Relaxed structures: C2/m Nb6C5(021) on Fm-3m Cu(100)

2 cells of Nb6C5(021) on 12 of Cu(100), with [100] along [01-3]; the film is strained by +4.0% and −4.1% in the plane and +0.1% along its normal. The learned potential PET-MAD placed the film on the substrate, for up to three pairs of terminations. DFT then relaxed up to 6 Å on each side of the interface, with the rest of the substrate held and the rest of the film rigid, and the same atoms of each slab alone.

The interface (40 C, 84 Cu and 48 Nb atoms), relaxed in r2SCAN+rVV10:
172
Lattice="2.5239 5.0479 0 -12.6197 5.0479 0 0 0 38.4" pbc="T T F"
Cu -5.048 2.523 6.605
Cu -2.524 2.523 6.605
Cu 0 2.523 6.605
Cu -10.096 5.047 6.605
Cu -7.572 5.047 6.605
Cu -5.048 5.047 6.605
Cu -2.524 5.047 6.605
Cu 0 5.047 6.605
Cu 2.524 5.047 6.605
Cu -10.096 7.571 6.605
Cu -7.572 7.571 6.605
Cu -5.048 7.571 6.605
Cu -1.263 1.261 8.323
Cu -8.834 3.784 8.323
Cu -6.311 3.785 8.323
Cu -3.787 3.785 8.323
Cu -1.263 3.784 8.323
Cu 1.261 3.784 8.323
Cu -11.358 6.308 8.323
Cu -8.834 6.308 8.323
Cu -6.311 6.308 8.323
Cu -3.787 6.308 8.323
Cu -1.263 6.308 8.323
Cu -8.834 8.832 8.323
Cu 0.001 0.001 10.101
Cu -5.047 2.525 10.101
Cu -2.523 2.525 10.101
Cu 0.001 2.525 10.101
Cu -10.095 5.049 10.101
Cu -7.571 5.049 10.101
Cu -5.047 5.049 10.101
Cu -2.523 5.049 10.101
Cu 0.001 5.049 10.101
Cu -10.095 7.573 10.101
Cu -7.571 7.573 10.101
Cu -5.047 7.573 10.101
Cu -1.262 1.262 11.855
Cu -8.834 3.786 11.855
Cu -6.31 3.786 11.855
Cu -3.786 3.786 11.855
Cu -1.262 3.786 11.855
Cu 1.262 3.786 11.855
Cu -11.358 6.31 11.855
Cu -8.834 6.31 11.855
Cu -6.31 6.31 11.855
Cu -3.786 6.31 11.855
Cu -1.262 6.31 11.855
Cu -8.834 8.834 11.855
Cu -2.566 2.5 13.627
Cu 0.004 2.494 13.623
Cu -7.551 5.045 13.613
Cu -10.074 5.055 13.603
Cu -2.573 5.074 13.627
Cu 0.023 5.06 13.63
Cu -10.106 7.575 13.611
Cu -7.524 7.565 13.612
Cu -5.036 7.581 13.639
Cu -10.096 10.081 13.62
Cu -5.077 2.545 13.662
Cu -5.067 5.05 13.652
Cu -1.312 3.778 15.183
Cu -8.775 6.293 15.305
Cu -8.776 8.832 15.282
Cu -8.81 3.817 15.431
Cu -11.323 6.301 15.378
Cu -3.863 6.295 15.418
Cu -1.286 6.363 15.414
Cu -1.192 1.149 15.474
Cu -3.899 3.731 15.535
Cu 1.255 3.747 15.477
Cu -6.366 3.868 15.459
Cu -6.27 6.382 15.491
Cu -0.294 4.858 17.004
Cu -9.919 7.482 16.958
Cu -2.66 5 17.059
Cu -7.64 5.193 17.13
Cu -5.535 2.517 17.218
Cu -1.805 2.65 17.157
Cu -12.195 4.973 17.176
Cu -7.565 7.748 17.152
Cu -5.176 5.103 17.612
Cu 0.53 2.414 17.79
Cu -9.916 5.314 18.298
Cu -3.659 2.916 18.536
Nb -5.247 8.114 18.742
Nb -1.427 0.584 18.915
C -0.967 5.794 18.882
C -7.267 8.32 18.984
Nb -9.354 8.395 19.442
C 1.089 3.581 19.527
Nb -3.038 5.906 19.466
C -5.202 6.108 19.472
Nb -7.34 6.119 19.606
Nb -1.041 3.66 19.672
C -9.424 6.392 20.116
C -3.108 3.904 20.209
Nb -5.273 4.116 20.473
Nb -11.572 6.634 20.474
C -7.403 4.093 20.622
C -1.087 1.612 20.734
Nb -9.482 4.441 20.932
Nb -3.175 1.919 21.001
C -2.816 6.914 21.327
C -9.115 9.412 21.309
Nb 1.421 4.514 21.601
Nb -4.9 7.056 21.558
Nb -2.875 4.759 22.272
Nb -9.174 7.273 22.259
C -4.945 4.912 22.45
C -11.242 7.424 22.46
Nb -0.754 2.357 22.807
Nb -7.077 4.882 22.785
C -2.872 2.659 23.047
C -9.18 5.174 23.028
Nb -5.003 2.696 23.247
Nb -11.299 5.21 23.233
C -0.809 0.386 23.633
C -7.13 2.91 23.616
Nb -0.42 5.652 24.014
Nb -6.73 8.177 24.007
C -2.537 5.695 24.215
C -8.847 8.219 24.215
Nb 1.656 3.445 24.434
Nb -4.653 5.969 24.434
C -0.483 3.42 24.792
C -6.793 5.944 24.792
Nb -2.54 3.574 25.033
Nb -8.85 6.098 25.033
Nb -0.531 1.272 25.712
Nb -6.841 3.795 25.712
C -2.588 1.426 25.949
C -8.898 3.95 25.949
Nb -2.204 6.445 26.305
Nb -8.513 8.969 26.305
C 1.992 4.202 26.527
C -4.318 6.726 26.527
Nb -0.127 4.241 26.742
Nb -6.437 6.765 26.742
C -2.266 4.442 27.103
C -8.576 6.966 27.103
Nb -4.39 4.667 27.502
Nb -10.7 7.191 27.502
C -0.199 2.189 27.702
C -6.509 4.713 27.702
Nb -2.313 2.447 27.947
Nb -8.623 4.971 27.947
C -4.458 2.451 28.294
C -10.768 4.975 28.294
Nb 2.292 5.136 28.479
Nb -4.018 7.66 28.479
Nb -1.978 5.337 29.126
Nb -8.288 7.861 29.126
C -4.074 5.502 29.452
C -10.384 8.026 29.452
Nb 0.101 2.921 29.797
Nb -6.208 5.445 29.797
C -1.998 3.265 30.087
C -8.307 5.789 30.087
Nb -4.16 3.204 30.238
Nb -10.47 5.728 30.238
C 0.047 0.973 30.67
Nb -2.082 1.112 30.726
C -6.263 3.497 30.67
Nb -8.392 3.636 30.726
C -1.659 6.301 31.273
Nb -3.849 6.538 31.251
C -7.969 8.825 31.273
Nb -10.159 9.062 31.251
C 0.389 4.193 31.663
C -5.92 6.717 31.663
Nb -1.571 4.325 31.863
Nb -7.881 6.849 31.863

The strained slab of C2/m Nb6C5(021) alone (40 C and 48 Nb atoms), relaxed in r2SCAN+rVV10:
88
Lattice="2.5239 5.0479 0 -12.6197 5.0479 0 0 0 26.88" pbc="T T F"
Nb 0.972 5.546 6.958
Nb -5.338 8.07 6.958
C -1.004 5.681 7.107
C -7.313 8.205 7.107
C 1.068 3.549 7.471
C -5.241 6.073 7.471
Nb -3.063 5.86 7.572
Nb -9.372 8.384 7.572
Nb -1.028 3.673 7.959
Nb -7.338 6.197 7.959
C -3.158 3.878 8.171
C -9.468 6.402 8.171
Nb -5.287 4.125 8.551
Nb -11.597 6.649 8.551
C -1.129 1.562 8.745
C -7.439 4.086 8.745
Nb -3.219 1.922 8.996
Nb -9.529 4.446 8.996
C -2.849 6.894 9.369
C -9.159 9.418 9.369
Nb 1.353 4.52 9.653
Nb -4.957 7.044 9.653
Nb -2.888 4.749 10.338
Nb -9.198 7.272 10.338
C -4.969 4.875 10.527
C -11.279 7.399 10.527
Nb -0.798 2.36 10.854
Nb -7.108 4.884 10.854
C -2.905 2.638 11.115
C -9.215 5.162 11.115
Nb -5.025 2.671 11.288
Nb -11.335 5.195 11.288
C -0.841 0.382 11.7
C -7.151 2.906 11.7
Nb -0.451 5.645 12.079
Nb -6.761 8.169 12.079
C -2.568 5.685 12.283
C -8.878 8.209 12.283
Nb 1.626 3.436 12.502
Nb -4.684 5.96 12.502
C -0.514 3.41 12.86
C -6.824 5.934 12.86
Nb -2.571 3.565 13.101
Nb -8.881 6.089 13.101
Nb -0.562 1.262 13.78
Nb -6.871 3.786 13.78
C -2.619 1.417 14.017
C -8.929 3.94 14.017
Nb -2.235 6.435 14.373
Nb -8.544 8.959 14.373
C 1.961 4.192 14.595
C -4.349 6.716 14.595
Nb -0.158 4.232 14.81
Nb -6.468 6.755 14.81
C -2.297 4.433 15.171
C -8.606 6.956 15.171
Nb -4.421 4.657 15.57
Nb -10.731 7.181 15.57
C -0.23 2.179 15.77
C -6.54 4.704 15.77
Nb -2.344 2.437 16.015
Nb -8.654 4.961 16.015
C -4.488 2.441 16.362
C -10.798 4.965 16.362
Nb 2.261 5.126 16.547
Nb -4.049 7.65 16.547
Nb -2.009 5.327 17.194
Nb -8.319 7.851 17.194
C -4.105 5.492 17.52
C -10.415 8.016 17.52
Nb 0.071 2.911 17.866
Nb -6.239 5.435 17.866
C -2.028 3.255 18.155
C -8.338 5.779 18.155
Nb -4.191 3.194 18.305
Nb -10.5 5.718 18.305
C 0.016 0.963 18.738
C -6.293 3.487 18.738
Nb -2.112 1.102 18.794
Nb -8.422 3.626 18.794
C -1.69 6.291 19.341
Nb -3.88 6.528 19.319
C -8 8.815 19.341
Nb -10.19 9.052 19.319
C 0.359 4.183 19.731
C -5.951 6.707 19.731
Nb -1.602 4.315 19.93
Nb -7.912 6.839 19.93

The interface (40 C, 84 Cu and 48 Nb atoms), relaxed in r2SCAN+rVV10:
172
Lattice="2.5239 5.0479 0 -12.6197 5.0479 0 0 0 38.4" pbc="T T F"
Cu -5.048 2.523 6.559
Cu -2.524 2.523 6.559
Cu 0 2.523 6.559
Cu -10.096 5.047 6.559
Cu -7.572 5.047 6.559
Cu -5.048 5.047 6.559
Cu -2.524 5.047 6.559
Cu 0 5.047 6.559
Cu 2.524 5.047 6.559
Cu -10.096 7.571 6.559
Cu -7.572 7.571 6.559
Cu -5.048 7.571 6.559
Cu -1.263 1.261 8.277
Cu -8.834 3.784 8.277
Cu -6.311 3.785 8.277
Cu -3.787 3.785 8.277
Cu -1.263 3.784 8.277
Cu 1.261 3.784 8.277
Cu -11.358 6.308 8.277
Cu -8.834 6.308 8.277
Cu -6.311 6.308 8.277
Cu -3.787 6.308 8.277
Cu -1.263 6.308 8.277
Cu -8.834 8.832 8.277
Cu 0.001 0.001 10.055
Cu -5.047 2.525 10.055
Cu -2.523 2.525 10.055
Cu 0.001 2.525 10.055
Cu -10.095 5.049 10.055
Cu -7.571 5.049 10.055
Cu -5.047 5.049 10.055
Cu -2.523 5.049 10.055
Cu 0.001 5.049 10.055
Cu -10.095 7.573 10.055
Cu -7.571 7.573 10.055
Cu -5.047 7.573 10.055
Cu -1.262 1.262 11.809
Cu -8.834 3.786 11.809
Cu -6.31 3.786 11.809
Cu -3.786 3.786 11.809
Cu -1.262 3.786 11.809
Cu 1.262 3.786 11.809
Cu -11.358 6.31 11.809
Cu -8.834 6.31 11.809
Cu -6.31 6.31 11.809
Cu -3.786 6.31 11.809
Cu -1.262 6.31 11.809
Cu -8.834 8.834 11.809
Cu -5.062 5.043 13.546
Cu -5.04 7.576 13.549
Cu -5.034 2.53 13.573
Cu -2.514 2.508 13.598
Cu 0.017 2.507 13.601
Cu -2.516 5.025 13.56
Cu 0.02 5.029 13.578
Cu -12.604 5.053 13.606
Cu -10.09 5.08 13.614
Cu -7.586 5.066 13.579
Cu -10.105 7.586 13.614
Cu -7.582 7.602 13.555
Cu -3.811 6.296 15.242
Cu -8.781 3.713 15.334
Cu -6.327 3.843 15.319
Cu -3.783 3.799 15.344
Cu -1.286 6.247 15.33
Cu -8.79 6.371 15.329
Cu -6.323 6.35 15.343
Cu -1.228 1.243 15.365
Cu -1.234 3.769 15.357
Cu 1.259 3.784 15.398
Cu -8.806 8.89 15.382
Cu -11.366 6.335 15.502
Cu -5.25 2.462 16.949
Cu -2.593 2.44 16.955
Cu -9.874 4.947 16.973
Cu -4.972 5.177 17.016
Cu 0.044 5.006 17.139
Cu -10.079 7.732 17.11
Cu -7.384 5.042 17.208
Cu -5.084 7.612 17.248
Cu -0.049 0.07 17.308
Cu -2.429 5.1 17.289
Cu -7.601 7.523 17.321
Cu -0.082 2.547 17.426
C -8.741 6.114 18.32
C -2.137 3.527 18.498
Nb -4.223 3.643 18.903
Nb -10.818 6.178 18.976
Nb -8.605 4.001 19.411
Nb -2.149 1.493 19.47
C -1.704 6.691 19.612
C -8.094 9.176 19.61
Nb -3.825 6.767 20
Nb -10.175 9.264 20.079
C 0.359 4.487 20.209
Nb -8.14 6.991 20.162
C -5.971 7.008 20.151
Nb -1.76 4.538 20.26
C -3.89 4.743 20.747
C -10.211 7.23 20.79
Nb -6.039 5.026 21.101
Nb 0.272 2.493 21.166
C -8.16 4.97 21.298
C -1.835 2.459 21.359
Nb -3.929 2.772 21.66
Nb -10.244 5.272 21.67
C -6.097 2.689 21.926
C -12.406 5.201 21.979
Nb -5.63 7.915 22.2
Nb 0.681 5.383 22.254
Nb -3.623 5.596 22.847
Nb -9.926 8.103 22.874
C 0.625 3.235 23.128
C -5.691 5.764 23.077
Nb -1.516 3.217 23.465
Nb -7.819 5.73 23.453
C -3.627 3.514 23.702
C -9.928 6.028 23.704
Nb -5.747 3.537 23.872
Nb -12.052 6.068 23.899
C -1.566 1.24 24.277
C -7.876 3.765 24.277
Nb -1.168 6.497 24.649
Nb -7.478 9.021 24.649
C -3.289 6.542 24.866
C -9.598 9.065 24.866
Nb 0.905 4.292 25.085
Nb -5.404 6.816 25.085
C -1.235 4.267 25.442
C -7.544 6.791 25.442
Nb -3.291 4.421 25.684
Nb -9.601 6.945 25.684
Nb -1.282 2.118 26.363
Nb -7.592 4.642 26.363
C -3.34 2.273 26.6
C -9.649 4.797 26.6
Nb -5.486 2.263 26.967
Nb -11.796 4.787 26.967
C 1.226 5.056 27.17
C -5.084 7.58 27.17
Nb -0.903 5.101 27.391
Nb -7.213 7.625 27.391
C -3.026 5.309 27.77
C -9.336 7.833 27.77
Nb 1.17 3.019 28.129
Nb -5.139 5.543 28.129
C -0.966 3.04 28.369
C -7.275 5.564 28.369
Nb -3.108 3.287 28.539
Nb -9.418 5.81 28.539
C -5.246 3.315 28.921
C -11.556 5.839 28.921
Nb -1.023 0.906 29.152
Nb -7.333 3.43 29.152
Nb -2.71 6.117 29.867
Nb -9.02 8.641 29.867
C 1.496 3.855 30.139
C -4.814 6.379 30.139
Nb -0.697 3.767 30.348
Nb -7.007 6.291 30.348
C -2.775 4.061 30.758
Nb -4.929 4.152 30.794
C -9.085 6.585 30.758
Nb -11.239 6.676 30.794
C -0.749 1.834 31.323
C -7.058 4.358 31.323
Nb -2.904 2.101 31.409
Nb -9.213 4.625 31.409
C -4.997 2.231 31.79
C -11.307 4.754 31.79
Nb 1.836 4.911 31.925
Nb -4.474 7.434 31.925

The strained slab of C2/m Nb6C5(021) alone (40 C and 48 Nb atoms), relaxed in r2SCAN+rVV10:
88
Lattice="2.5239 5.0479 0 -12.6197 5.0479 0 0 0 26.88" pbc="T T F"
C -2.331 3.458 6.734
C -8.641 5.982 6.734
Nb -4.259 3.612 7.096
Nb -10.569 6.136 7.096
Nb -2.205 1.549 7.695
Nb -8.515 4.073 7.695
C -1.75 6.706 7.758
C -8.059 9.23 7.758
C 0.389 4.483 8.303
Nb -3.83 6.796 8.346
C -5.921 7.007 8.303
Nb -10.14 9.32 8.346
Nb -1.769 4.515 8.422
Nb -8.079 7.039 8.422
C -3.899 4.711 8.92
C -10.209 7.235 8.92
Nb 0.287 2.508 9.35
Nb -6.023 5.032 9.35
C -1.836 2.476 9.542
C -8.146 5 9.542
Nb -3.931 2.775 9.865
Nb -10.241 5.299 9.865
C -6.098 2.717 10.182
C -12.408 5.241 10.182
Nb 0.653 5.396 10.446
Nb -5.657 7.92 10.446
Nb -3.607 5.601 11.065
Nb -9.917 8.126 11.065
C 0.625 3.246 11.314
C -5.685 5.77 11.314
Nb -1.515 3.218 11.653
Nb -7.825 5.742 11.653
C -3.62 3.521 11.907
C -9.93 6.045 11.907
Nb -5.744 3.554 12.106
Nb -12.054 6.077 12.106
C -1.566 1.245 12.483
C -7.876 3.769 12.483
Nb -1.168 6.502 12.855
Nb -7.478 9.025 12.855
C -3.289 6.546 13.071
C -9.598 9.07 13.071
Nb 0.905 4.297 13.291
Nb -5.405 6.821 13.291
C -1.235 4.271 13.648
C -7.545 6.795 13.648
Nb -3.291 4.426 13.89
Nb -9.601 6.95 13.89
Nb -1.282 2.123 14.568
Nb -7.592 4.647 14.568
C -3.34 2.278 14.806
C -9.65 4.801 14.806
Nb -5.487 2.268 15.173
Nb -11.796 4.791 15.173
C 1.226 5.061 15.376
C -5.084 7.585 15.376
Nb -0.903 5.106 15.597
Nb -7.213 7.63 15.597
C -3.026 5.314 15.976
C -9.336 7.838 15.976
Nb 1.17 3.023 16.335
Nb -5.139 5.548 16.335
C -0.966 3.044 16.575
C -7.276 5.568 16.575
Nb -3.108 3.291 16.744
Nb -9.418 5.815 16.744
C -5.246 3.32 17.127
C -11.556 5.844 17.127
Nb -1.023 0.91 17.358
Nb -7.333 3.434 17.358
Nb -2.71 6.122 18.073
Nb -9.02 8.646 18.073
C 1.496 3.86 18.345
C -4.814 6.384 18.345
Nb -0.697 3.772 18.554
Nb -7.007 6.296 18.554
C -2.775 4.065 18.964
Nb -4.93 4.157 19
C -9.085 6.589 18.964
Nb -11.239 6.681 19
C -0.749 1.839 19.528
C -7.059 4.363 19.528
Nb -2.904 2.106 19.615
Nb -9.213 4.63 19.615
C -4.997 2.235 19.996
C -11.307 4.759 19.996
Nb 1.836 4.915 20.131
Nb -4.474 7.439 20.131

The interface (40 C, 84 Cu and 48 Nb atoms), relaxed in r2SCAN+rVV10:
172
Lattice="2.5239 5.0479 0 -12.6197 5.0479 0 0 0 40.32" pbc="T T F"
Cu -5.048 2.523 7.318
Cu -2.524 2.523 7.318
Cu 0 2.523 7.318
Cu -10.096 5.047 7.318
Cu -7.572 5.047 7.318
Cu -5.048 5.047 7.318
Cu -2.524 5.047 7.318
Cu 0 5.047 7.318
Cu 2.524 5.047 7.318
Cu -10.096 7.571 7.318
Cu -7.572 7.571 7.318
Cu -5.048 7.571 7.318
Cu -1.263 1.261 9.036
Cu -8.834 3.784 9.036
Cu -6.311 3.785 9.036
Cu -3.787 3.785 9.036
Cu -1.263 3.784 9.036
Cu 1.261 3.784 9.036
Cu -11.358 6.308 9.036
Cu -8.834 6.308 9.036
Cu -6.311 6.308 9.036
Cu -3.787 6.308 9.036
Cu -1.263 6.308 9.036
Cu -8.834 8.832 9.036
Cu 0.001 0.001 10.814
Cu -5.047 2.525 10.814
Cu -2.523 2.525 10.814
Cu 0.001 2.525 10.814
Cu -10.095 5.049 10.814
Cu -7.571 5.049 10.814
Cu -5.047 5.049 10.814
Cu -2.523 5.049 10.814
Cu 0.001 5.049 10.814
Cu -10.095 7.573 10.814
Cu -7.571 7.573 10.814
Cu -5.047 7.573 10.814
Cu -1.262 1.262 12.568
Cu -8.834 3.786 12.568
Cu -6.31 3.786 12.568
Cu -3.786 3.786 12.568
Cu -1.262 3.786 12.568
Cu 1.262 3.786 12.568
Cu -11.358 6.31 12.568
Cu -8.834 6.31 12.568
Cu -6.31 6.31 12.568
Cu -3.786 6.31 12.568
Cu -1.262 6.31 12.568
Cu -8.834 8.834 12.568
Cu -5.048 2.543 14.268
Cu -2.474 2.472 14.325
Cu -2.526 5.016 14.289
Cu -7.615 5.089 14.343
Cu -5.065 5.09 14.339
Cu -5.104 7.614 14.321
Cu -0.036 0.026 14.367
Cu -0.002 2.52 14.432
Cu 0.025 4.98 14.366
Cu -10.131 5.112 14.359
Cu -10.146 7.612 14.395
Cu -7.623 7.626 14.357
Cu -3.766 3.72 15.949
Cu -6.375 3.815 16.03
Cu -1.304 6.221 15.99
Cu -3.718 6.431 15.989
Cu -6.398 6.422 16.082
Cu -8.875 8.95 16.068
Cu -1.344 1.171 16.203
Cu -8.88 3.847 16.183
Cu -1.312 3.81 16.193
Cu -8.882 6.351 16.154
Cu -11.422 6.398 16.282
Cu 1.231 3.746 16.452
Cu -4.958 5.056 17.379
Cu -2.941 2.412 17.718
Cu -4.968 7.611 17.772
Cu -10.108 5.055 17.901
Cu -0.523 2.48 18.019
Cu -7.448 5.144 17.985
Cu -2.581 5.484 17.999
Cu -12.585 5.107 18.08
Cu -9.041 7.789 18.084
Cu -0.099 5.049 18.304
Cu -5.236 2.892 18.571
Cu -6.905 7.966 19.226
Nb 1.528 3.157 19.625
C -0.556 3.457 19.727
Nb -4.809 5.776 19.715
C -6.912 5.949 19.774
Nb -2.691 3.443 19.99
Nb -9.004 5.968 20.112
C -11.13 6.245 20.344
C -4.804 3.751 20.363
Nb -0.69 1.364 20.659
Nb -6.998 3.886 20.689
C -2.808 1.486 20.853
C -9.123 3.99 20.921
Nb -2.334 6.833 21.215
Nb -8.667 9.359 21.193
C 1.762 4.249 21.458
C -4.531 6.794 21.537
Nb -0.335 4.462 21.681
Nb -6.652 6.947 21.786
Nb -10.919 7.176 22.442
Nb -4.587 4.656 22.456
C -0.353 2.249 22.639
C -6.654 4.757 22.672
Nb -2.466 2.266 23.044
Nb -8.787 4.789 23.054
C -4.6 2.546 23.24
C -10.92 5.061 23.24
Nb 2.096 5.073 23.409
Nb -4.204 7.615 23.451
C -0.017 5.324 23.806
C -6.328 7.844 23.837
Nb -2.148 5.531 24.204
Nb -8.464 8.056 24.207
C -4.27 5.565 24.43
C -10.588 8.09 24.417
Nb -0.076 3.353 24.621
Nb -6.38 5.862 24.647
C -2.219 3.31 24.993
C -8.529 5.834 24.993
Nb -4.276 3.464 25.234
Nb -10.586 5.988 25.234
Nb -2.267 1.161 25.913
Nb -8.576 3.685 25.913
C -1.8 6.364 26.15
C -8.11 8.888 26.15
Nb -3.939 6.335 26.506
Nb -10.249 8.859 26.506
C 0.256 4.092 26.728
C -6.054 6.616 26.728
Nb -1.863 4.131 26.943
Nb -8.173 6.655 26.943
C -3.991 4.343 27.317
C -10.301 6.867 27.317
Nb 0.191 2.026 27.683
Nb -6.119 4.55 27.683
C -1.943 2.062 27.892
C -8.253 4.586 27.892
Nb -4.059 2.353 28.142
Nb -10.369 4.877 28.142
C -3.674 7.38 28.495
C -9.984 9.904 28.495
Nb 0.566 5.034 28.714
Nb -5.744 7.558 28.714
Nb -3.717 5.232 29.338
Nb -10.027 7.756 29.338
C 0.514 2.876 29.615
C -5.796 5.4 29.615
Nb -1.642 2.824 29.925
Nb -7.952 5.347 29.925
C -3.744 3.123 30.253
C -10.054 5.646 30.253
Nb -5.874 3.095 30.456
Nb -12.184 5.619 30.456
C -1.689 0.864 30.881
C -7.999 3.388 30.881
Nb -1.299 6.092 31.344
Nb -7.609 8.616 31.344
Nb 0.759 3.813 31.445
Nb -5.551 6.337 31.445
C -3.44 6.154 31.469
C -9.75 8.678 31.469
C -1.319 3.922 32.029
C -7.628 6.447 32.029
Nb -3.39 4.031 32.098
Nb -9.7 6.555 32.098
Nb -1.352 1.966 32.719
Nb -7.662 4.49 32.719
C -3.271 2.092 33.049
C -9.581 4.616 33.049

The strained slab of C2/m Nb6C5(021) alone (40 C and 48 Nb atoms), relaxed in r2SCAN+rVV10:
88
Lattice="2.5239 5.0479 0 -12.6197 5.0479 0 0 0 26.88" pbc="T T F"
Nb 1.325 3.284 6.771
Nb -4.984 5.808 6.771
C -0.685 3.432 6.88
C -6.995 5.956 6.88
C -4.931 3.834 7.297
C -11.241 6.358 7.297
Nb -2.762 3.644 7.357
Nb -9.072 6.169 7.357
Nb -0.751 1.51 7.84
Nb -7.061 4.034 7.84
C -2.902 1.617 7.941
C -9.212 4.141 7.941
Nb -2.447 6.954 8.308
Nb -8.757 9.478 8.308
C 1.671 4.356 8.532
C -4.639 6.88 8.532
Nb -0.451 4.62 8.778
Nb -6.761 7.144 8.778
Nb -4.69 4.749 9.51
Nb -11 7.273 9.51
C -0.45 2.345 9.76
C -6.76 4.869 9.76
Nb -2.574 2.409 10.118
Nb -8.884 4.933 10.118
C -4.722 2.631 10.317
C -11.032 5.155 10.317
Nb 1.981 5.147 10.506
Nb -4.329 7.671 10.506
C -0.124 5.411 10.9
C -6.433 7.935 10.9
Nb -2.255 5.613 11.291
Nb -8.565 8.137 11.291
C -4.385 5.654 11.499
C -10.695 8.178 11.499
Nb -0.184 3.432 11.71
Nb -6.494 5.956 11.71
C -2.333 3.412 12.072
C -8.643 5.936 12.072
Nb -4.39 3.566 12.314
Nb -10.7 6.09 12.314
Nb -2.381 1.263 12.993
Nb -8.691 3.787 12.993
C -1.914 6.466 13.23
C -8.224 8.99 13.23
Nb -4.053 6.436 13.586
Nb -10.363 8.96 13.586
C 0.142 4.194 13.808
C -6.168 6.718 13.808
Nb -1.977 4.233 14.023
Nb -8.287 6.757 14.023
C -4.105 4.445 14.397
C -10.415 6.969 14.397
Nb 0.077 2.128 14.763
Nb -6.233 4.652 14.763
C -2.057 2.164 14.972
C -8.367 4.688 14.972
Nb -4.173 2.455 15.222
Nb -10.483 4.979 15.222
C -3.788 7.482 15.575
C -10.098 10.006 15.575
Nb 0.452 5.136 15.794
Nb -5.858 7.66 15.794
Nb -3.831 5.334 16.418
Nb -10.141 7.858 16.418
C 0.4 2.978 16.695
C -5.91 5.502 16.695
Nb -1.756 2.925 17.005
Nb -8.066 5.449 17.005
C -3.858 3.224 17.333
C -10.168 5.748 17.333
Nb 0.322 0.672 17.536
Nb -5.988 3.196 17.536
C -1.803 0.965 17.961
C -8.113 3.489 17.961
Nb -1.413 6.193 18.424
Nb -7.723 8.717 18.424
Nb 0.645 3.915 18.525
C -3.554 6.255 18.549
Nb -5.664 6.439 18.525
C -9.864 8.779 18.549
C -1.433 4.024 19.108
C -7.742 6.548 19.108
Nb -3.504 4.133 19.178
Nb -9.814 6.657 19.178
Nb -1.466 2.068 19.799
Nb -7.776 4.592 19.799
C -3.385 2.194 20.129
C -9.695 4.717 20.129
